Relaxed point defects in TaWSi4 (C2/m)

Each is one defect in a periodic cell, named by the atoms that it adds and removes. Nearby atoms may have rearranged, and its site needn't be the most stable one. Unless it was free, the lattice is the bulk crystal's, which may come from another functional.

One interstitial H atom (HSi12Ta3W3), relaxed in r2SCAN with the lattice free:
19
Lattice="0 -9.7802 0 4.2935 14.6703 -0.0097 6.1381 29.3406 6.0161" pbc="T T T"
Ta 4.286 8.095 0.023
Ta 4.278 11.351 0.019
Ta 4.278 14.62 0.019
Si 2.432 6.473 1.059
Si 2.432 9.718 1.059
Si 2.362 3.205 1.155
Si 4.863 9.759 2.034
Si 4.863 16.213 2.034
Si 4.896 12.986 2.054
W 7.358 22.766 3.031
W 7.346 26.028 3.029
W 7.346 29.284 3.029
Si 5.536 17.876 3.894
Si 5.525 21.14 4.025
Si 5.525 24.391 4.025
Si 7.956 24.426 5.001
Si 7.991 27.656 5.011
Si 7.956 30.886 5.001
H 9.529 32.546 5.651
